Relaxed structures from a DFT study of CH3C(O)CC(CH2)O adsorbed on Mo(110)

They can include metastable forms and reference structures, such as a clean host or a free molecule. Learned potentials proposed many of the starting structures, and made any amorphous part.

A slab (C5H5Mo64O2), relaxed in rev-vdW-DF2 with the first 32 atoms held:
76
Lattice="10.9074 0 0 -3.6358 10.2836 0 0 0 25" pbc="T T F"
Mo 0 0 6
Mo 2.727 0 6
Mo 5.454 0 6
Mo 8.181 0 6
Mo -0.909 2.571 6
Mo 1.818 2.571 6
Mo 4.545 2.571 6
Mo 7.272 2.571 6
Mo -1.818 5.142 6
Mo 0.909 5.142 6
Mo 3.636 5.142 6
Mo 6.363 5.142 6
Mo -2.727 7.713 6
Mo 0 7.713 6
Mo 2.727 7.713 6
Mo 5.454 7.713 6
Mo 0.909 1.285 8.226
Mo 3.636 1.285 8.226
Mo 6.363 1.285 8.226
Mo 9.089 1.285 8.226
Mo 0 3.856 8.226
Mo 2.727 3.856 8.226
Mo 5.454 3.856 8.226
Mo 8.181 3.856 8.226
Mo -0.909 6.427 8.226
Mo 1.818 6.427 8.226
Mo 4.545 6.427 8.226
Mo 7.272 6.427 8.226
Mo -1.818 8.998 8.226
Mo 0.909 8.998 8.226
Mo 3.636 8.998 8.226
Mo 6.363 8.998 8.226
Mo 5.458 0.025 10.442
Mo 9.077 5.107 10.426
Mo 2.742 7.735 10.437
Mo 5.461 7.717 10.442
Mo 8.191 0.006 10.463
Mo 1.807 2.589 10.488
Mo 4.532 2.581 10.458
Mo 7.266 2.567 10.461
Mo 9.995 2.56 10.452
Mo 0.909 5.143 10.516
Mo 6.357 5.139 10.453
Mo 3.633 5.164 10.464
Mo -2.718 7.71 10.46
Mo 0.027 7.701 10.495
Mo -3.614 10.281 10.476
Mo -0.899 10.279 10.452
Mo 0.908 1.232 12.574
Mo 3.655 1.228 12.603
Mo 6.361 1.29 12.589
Mo 9.081 1.29 12.598
Mo 8.187 3.82 12.585
Mo 5.423 3.856 12.599
Mo -0.983 6.398 12.643
Mo 4.57 6.44 12.616
Mo 7.213 6.408 12.575
Mo 3.686 9.004 12.557
Mo 6.358 8.983 12.611
Mo 0.904 9.056 12.606
Mo 2.792 3.814 12.679
Mo -0.073 3.851 12.7
Mo 1.946 6.486 12.75
Mo -1.863 8.986 12.665
C 0.337 5.66 14.235
O 1.46 3.608 14.277
O 1.218 7.851 14.38
C 0.111 7.055 14.544
C 1.501 4.947 14.658
C -1.211 7.603 14.652
H -1.234 8.704 14.843
H -1.941 7.054 15.252
H 3.231 4.739 15.909
C 2.242 5.215 15.938
H 2.369 6.293 16.1
H 1.674 4.789 16.784

A slab (C5H5Mo64O2), relaxed in rev-vdW-DF2 with the first 32 atoms held:
76
Lattice="10.9074 0 0 -3.6358 10.2836 0 0 0 25" pbc="T T F"
Mo 0 0 6
Mo 2.727 0 6
Mo 5.454 0 6
Mo 8.181 0 6
Mo -0.909 2.571 6
Mo 1.818 2.571 6
Mo 4.545 2.571 6
Mo 7.272 2.571 6
Mo -1.818 5.142 6
Mo 0.909 5.142 6
Mo 3.636 5.142 6
Mo 6.363 5.142 6
Mo -2.727 7.713 6
Mo 0 7.713 6
Mo 2.727 7.713 6
Mo 5.454 7.713 6
Mo 0.909 1.285 8.226
Mo 3.636 1.285 8.226
Mo 6.363 1.285 8.226
Mo 9.089 1.285 8.226
Mo 0 3.856 8.226
Mo 2.727 3.856 8.226
Mo 5.454 3.856 8.226
Mo 8.181 3.856 8.226
Mo -0.909 6.427 8.226
Mo 1.818 6.427 8.226
Mo 4.545 6.427 8.226
Mo 7.272 6.427 8.226
Mo -1.818 8.998 8.226
Mo 0.909 8.998 8.226
Mo 3.636 8.998 8.226
Mo 6.363 8.998 8.226
Mo 5.466 0.016 10.431
Mo 10.898 0.002 10.442
Mo 4.545 2.568 10.435
Mo 2.741 7.738 10.432
Mo 8.191 0.007 10.458
Mo 1.812 2.581 10.47
Mo 7.268 2.566 10.457
Mo 9.988 2.568 10.463
Mo 0.896 5.147 10.521
Mo 6.359 5.138 10.455
Mo 9.086 5.124 10.454
Mo 3.623 5.165 10.492
Mo -2.717 7.7 10.474
Mo 0.024 7.699 10.5
Mo 5.468 7.71 10.457
Mo -0.902 10.27 10.452
Mo 3.652 9.024 12.543
Mo 0.903 1.211 12.574
Mo 3.637 1.266 12.574
Mo 6.337 1.268 12.588
Mo 9.094 1.275 12.593
Mo 2.746 3.726 12.623
Mo 5.436 3.819 12.584
Mo 8.2 3.836 12.597
Mo 7.237 6.393 12.607
Mo 6.366 8.96 12.615
Mo -1.926 9.058 12.614
Mo -0.047 3.863 12.692
Mo -0.967 6.322 12.712
Mo 4.586 6.381 12.655
Mo 0.903 8.997 12.659
Mo 1.959 6.566 12.786
O -0.591 8.175 13.992
O 1.46 3.972 14.316
C 0.465 6.146 14.364
C 1.589 5.311 14.62
C 0.565 7.577 14.598
C 2.916 5.856 14.828
H 3.703 5.11 15.002
H 3.013 6.732 15.467
H 0.841 9.353 15.78
C 0.891 8.261 15.902
H 1.892 8.011 16.269
H 0.153 7.96 16.665

A slab (C5H5Mo64O2), relaxed in rev-vdW-DF2 with the first 32 atoms held:
76
Lattice="10.9074 0 0 -3.6358 10.2836 0 0 0 25" pbc="T T F"
Mo 0 0 6
Mo 2.727 0 6
Mo 5.454 0 6
Mo 8.181 0 6
Mo -0.909 2.571 6
Mo 1.818 2.571 6
Mo 4.545 2.571 6
Mo 7.272 2.571 6
Mo -1.818 5.142 6
Mo 0.909 5.142 6
Mo 3.636 5.142 6
Mo 6.363 5.142 6
Mo -2.727 7.713 6
Mo 0 7.713 6
Mo 2.727 7.713 6
Mo 5.454 7.713 6
Mo 0.909 1.285 8.226
Mo 3.636 1.285 8.226
Mo 6.363 1.285 8.226
Mo 9.089 1.285 8.226
Mo 0 3.856 8.226
Mo 2.727 3.856 8.226
Mo 5.454 3.856 8.226
Mo 8.181 3.856 8.226
Mo -0.909 6.427 8.226
Mo 1.818 6.427 8.226
Mo 4.545 6.427 8.226
Mo 7.272 6.427 8.226
Mo -1.818 8.998 8.226
Mo 0.909 8.998 8.226
Mo 3.636 8.998 8.226
Mo 6.363 8.998 8.226
Mo 1.818 2.571 10.45
Mo 0.881 5.12 10.426
Mo 9.073 5.126 10.435
Mo 5.475 0.01 10.452
Mo 8.19 0.017 10.452
Mo 4.547 2.575 10.464
Mo 7.271 2.576 10.465
Mo 9.997 2.563 10.46
Mo 3.628 5.146 10.459
Mo 6.349 5.15 10.457
Mo -2.71 7.701 10.473
Mo 0.012 7.72 10.488
Mo 2.727 7.729 10.494
Mo 5.44 7.721 10.48
Mo -3.628 10.276 10.456
Mo -0.894 10.273 10.476
Mo 0.927 1.282 12.597
Mo 6.395 1.273 12.602
Mo 9.086 1.291 12.601
Mo 3.657 1.353 12.574
Mo -0.001 3.836 12.579
Mo 8.165 3.847 12.58
Mo 2.72 3.855 12.61
Mo 5.435 3.897 12.595
Mo 1.819 6.339 12.57
Mo 7.246 6.44 12.596
Mo 6.429 9.007 12.585
Mo -0.934 6.328 12.666
Mo 4.616 6.448 12.693
Mo -1.846 9.049 12.666
Mo 0.979 9.071 12.72
Mo 3.626 9.053 12.675
O 3.89 7.624 14.314
C 1.533 7.752 14.328
O -0.501 8.792 14.31
C 0.121 7.588 14.631
C 2.683 7.073 14.746
C -0.682 6.505 15.019
H -0.203 5.618 15.434
H -1.681 6.734 15.395
H 3.632 5.467 15.816
C 2.822 6.196 15.955
H 1.892 5.654 16.165
H 3.07 6.821 16.83

A slab (C5H5Mo64O2), relaxed in rev-vdW-DF2 with the first 32 atoms held:
76
Lattice="10.9074 0 0 -3.6358 10.2836 0 0 0 25" pbc="T T F"
Mo 0 0 6
Mo 2.727 0 6
Mo 5.454 0 6
Mo 8.181 0 6
Mo -0.909 2.571 6
Mo 1.818 2.571 6
Mo 4.545 2.571 6
Mo 7.272 2.571 6
Mo -1.818 5.142 6
Mo 0.909 5.142 6
Mo 3.636 5.142 6
Mo 6.363 5.142 6
Mo -2.727 7.713 6
Mo 0 7.713 6
Mo 2.727 7.713 6
Mo 5.454 7.713 6
Mo 0.909 1.285 8.226
Mo 3.636 1.285 8.226
Mo 6.363 1.285 8.226
Mo 9.089 1.285 8.226
Mo 0 3.856 8.226
Mo 2.727 3.856 8.226
Mo 5.454 3.856 8.226
Mo 8.181 3.856 8.226
Mo -0.909 6.427 8.226
Mo 1.818 6.427 8.226
Mo 4.545 6.427 8.226
Mo 7.272 6.427 8.226
Mo -1.818 8.998 8.226
Mo 0.909 8.998 8.226
Mo 3.636 8.998 8.226
Mo 6.363 8.998 8.226
Mo 2.738 0.029 10.422
Mo 1.819 2.597 10.434
Mo 6.357 5.117 10.441
Mo 2.717 7.71 10.444
Mo 5.434 7.685 10.434
Mo -0.901 2.563 10.487
Mo 4.549 2.568 10.459
Mo 7.284 2.56 10.46
Mo 3.625 5.135 10.466
Mo -1.819 5.15 10.467
Mo 0.886 5.15 10.482
Mo -0.009 7.713 10.466
Mo 8.151 7.715 10.49
Mo 1.824 10.28 10.46
Mo 4.552 10.269 10.478
Mo 7.266 10.275 10.488
Mo 0.988 1.282 12.635
Mo 3.631 1.315 12.583
Mo 6.388 1.292 12.606
Mo 2.757 3.848 12.582
Mo -0.013 3.884 12.625
Mo 5.465 3.855 12.595
Mo 8.145 3.909 12.608
Mo 1.815 6.438 12.612
Mo 4.494 6.429 12.558
Mo 7.298 6.375 12.624
Mo -1.76 8.962 12.605
Mo 0.948 9.004 12.578
Mo 3.654 8.988 12.627
Mo 9.033 1.349 12.671
Mo -0.862 6.421 12.686
Mo 6.234 8.985 12.757
O -0.397 1.846 14.223
O 7.009 7.64 14.317
C -3.384 9.87 14.257
C -2.875 8.553 14.575
C 0.465 0.894 14.768
C -1.544 8.058 14.751
H -1.477 6.984 15.02
H -0.818 8.676 15.285
H 1.549 2.332 15.929
C 1.195 1.294 16.007
H 2.059 0.639 16.18
H 0.523 1.222 16.88

A slab (C5H5Mo64O2), relaxed in rev-vdW-DF2 with the first 32 atoms held:
76
Lattice="10.9074 0 0 -3.6358 10.2836 0 0 0 25" pbc="T T F"
Mo 0 0 6
Mo 2.727 0 6
Mo 5.454 0 6
Mo 8.181 0 6
Mo -0.909 2.571 6
Mo 1.818 2.571 6
Mo 4.545 2.571 6
Mo 7.272 2.571 6
Mo -1.818 5.142 6
Mo 0.909 5.142 6
Mo 3.636 5.142 6
Mo 6.363 5.142 6
Mo -2.727 7.713 6
Mo 0 7.713 6
Mo 2.727 7.713 6
Mo 5.454 7.713 6
Mo 0.909 1.285 8.226
Mo 3.636 1.285 8.226
Mo 6.363 1.285 8.226
Mo 9.089 1.285 8.226
Mo 0 3.856 8.226
Mo 2.727 3.856 8.226
Mo 5.454 3.856 8.226
Mo 8.181 3.856 8.226
Mo -0.909 6.427 8.226
Mo 1.818 6.427 8.226
Mo 4.545 6.427 8.226
Mo 7.272 6.427 8.226
Mo -1.818 8.998 8.226
Mo 0.909 8.998 8.226
Mo 3.636 8.998 8.226
Mo 6.363 8.998 8.226
Mo 1.825 2.58 10.44
Mo 0.911 5.147 10.434
Mo 3.641 5.15 10.449
Mo 2.736 7.717 10.441
Mo 5.456 7.697 10.443
Mo 5.449 0.012 10.482
Mo 4.551 2.581 10.451
Mo 7.269 2.561 10.463
Mo 9.983 2.57 10.452
Mo 6.365 5.136 10.471
Mo 9.085 5.139 10.457
Mo 0.002 7.721 10.466
Mo 8.173 7.705 10.456
Mo -3.621 10.264 10.501
Mo -0.911 10.281 10.503
Mo 4.56 10.28 10.485
Mo 6.36 1.247 12.635
Mo 0.881 1.509 12.648
Mo 8.197 3.811 12.607
Mo -0.001 3.895 12.612
Mo 2.741 3.893 12.567
Mo 5.454 3.863 12.581
Mo -0.935 6.367 12.563
Mo 1.834 6.404 12.601
Mo 7.257 6.435 12.597
Mo 4.565 6.454 12.592
Mo 3.623 8.995 12.587
Mo 3.59 1.308 12.706
Mo 9.035 1.344 12.654
Mo -1.755 8.933 12.737
Mo 1.002 8.871 12.66
Mo 6.465 8.99 12.662
O 10.416 0.262 14.06
C 1.911 0.42 14.198
O -0.156 8.965 14.439
C -2.902 9.906 14.518
C 3.246 0.031 14.62
C 4.277 0.94 14.943
H 5.252 0.526 15.217
H 4.003 1.886 15.412
H 6.949 8.581 15.848
C -3.08 9.242 15.857
H -2.192 8.64 16.094
H -3.215 10.004 16.643
